Relaxed crystal structures

Pm4Si3 (I-43d), relaxed in r2SCAN:
{"group": "I-43d", "cell": {"a": 9.049}, "sites": [["Pm", "16c", 0.0654, 0.0654, 0.0654], ["Si", "12a", 0.375, 0, 0.25]]}
